Relaxed structures: Sr4S3

Films of Sr4S3 with (10-11) faces were cut to different thicknesses. Each has the bulk's composition, and bare surfaces. The in-plane lattice was held at the bulk's, and all atoms relaxed.

Sr4S3 (R-3m), relaxed in PBEsol:
{"group": "R-3m", "cell": {"a": 4.206, "c": 41.648}, "sites": [["S", "3a", 0, 0, 0], ["S", "6c", 0, 0, 0.25], ["Sr", "6c", 0, 0, 0.1237], ["Sr", "6c", 0, 0, 0.3742]]}

The (10-11) surface of Sr4S3 (R-3m), 3.6 Å film, relaxed in r2SCAN:
7
Lattice="14.2746 -0.0023 0 -0.6363 4.2168 0 0 0 15.716" pbc="T T F"
Sr 7.704 1.163 6.566
S 4.834 0.729 7.489
Sr 11.23 3.851 7.653
S 13.639 2.058 7.858
Sr 1.773 0.267 8.063
S 8.169 3.389 8.226
Sr 5.299 2.956 9.15

The (10-11) surface of Sr4S3 (R-3m), 3.6 Å film, relaxed in PBEsol:
7
Lattice="14.0933 0 0 -0.6276 4.1587 0 0 0 15.716" pbc="T T F"
Sr 7.607 1.148 6.573
S 4.779 0.721 7.487
Sr 11.082 3.799 7.69
S 13.466 2.032 7.858
Sr 1.756 0.265 8.026
S 8.059 3.343 8.229
Sr 5.232 2.916 9.142

The (10-11) surface of Sr4S3 (R-3m), 7.3 Å film, relaxed in r2SCAN:
14
Lattice="14.2746 -0.0023 0 -0.6363 4.2168 0 0 0 19.3446" pbc="T T F"
S 2.911 0.439 6.388
Sr 4.117 2.778 7.033
Sr 11.177 3.843 7.032
S 13.084 1.974 7.912
Sr 1.162 0.175 8.58
Sr 8.258 1.246 8.619
S 9.679 3.617 9.491
S 2.688 2.562 9.854
Sr 4.745 0.716 10.726
Sr 11.841 1.787 10.764
S 13.558 4.202 11.433
Sr 1.19 2.336 12.313
Sr 8.25 3.401 12.311
S 10.092 1.523 12.956

The (10-11) surface of Sr4S3 (R-3m), 7.3 Å film, relaxed in PBEsol:
14
Lattice="14.0933 0 0 -0.6276 4.1587 0 0 0 19.3446" pbc="T T F"
S 2.891 0.436 6.421
Sr 4.099 2.745 7.076
Sr 10.999 3.787 7.077
S 12.904 1.947 7.938
Sr 1.147 0.173 8.585
Sr 8.135 1.228 8.647
S 9.55 3.568 9.52
S 2.661 2.528 9.825
Sr 4.704 0.71 10.698
Sr 11.691 1.764 10.759
S 13.4 4.149 11.407
Sr 1.211 2.309 12.267
Sr 8.111 3.351 12.268
S 9.947 1.501 12.923

The (10-11) surface of Sr4S3 (R-3m), 10.9 Å film, relaxed in r2SCAN:
21
Lattice="14.2746 -0.0023 0 -0.6363 4.2168 0 0 0 22.9733" pbc="T T F"
S 2.459 0.371 6.375
Sr 10.847 3.793 6.902
Sr 3.659 2.708 7.056
S 12.75 1.924 7.848
Sr 7.878 1.189 8.409
Sr 0.825 0.125 8.635
S 9.317 3.562 9.446
S 2.351 2.511 9.878
Sr 11.539 1.741 10.543
Sr 4.403 0.664 10.827
S 13.003 4.119 11.487
Sr 7.964 3.358 12.146
Sr 0.828 2.281 12.43
S 10.016 1.511 13.096
S 3.05 0.46 13.527
Sr 11.542 3.898 14.338
Sr 4.489 2.834 14.565
S 13.892 2.096 15.126
Sr 8.709 1.314 15.917
Sr 1.52 0.229 16.072
S 9.908 3.652 16.599

The (10-11) surface of Sr4S3 (R-3m), 10.9 Å film, relaxed in PBEsol:
21
Lattice="14.0933 0 0 -0.6276 4.1587 0 0 0 22.9733" pbc="T T F"
S 2.439 0.368 6.442
Sr 10.68 3.738 6.959
Sr 3.634 2.675 7.139
S 12.579 1.898 7.892
Sr 7.761 1.171 8.448
Sr 0.806 0.122 8.676
S 9.192 3.514 9.479
S 2.322 2.477 9.89
Sr 11.387 1.718 10.557
Sr 4.359 0.658 10.831
S 12.838 4.064 11.487
Sr 7.851 3.311 12.142
Sr 0.824 2.251 12.416
S 9.889 1.492 13.083
S 3.018 0.455 13.494
Sr 11.404 3.848 14.298
Sr 4.45 2.798 14.526
S 13.725 2.071 15.081
Sr 8.577 1.294 15.834
Sr 1.53 0.231 16.015
S 9.771 3.601 16.531
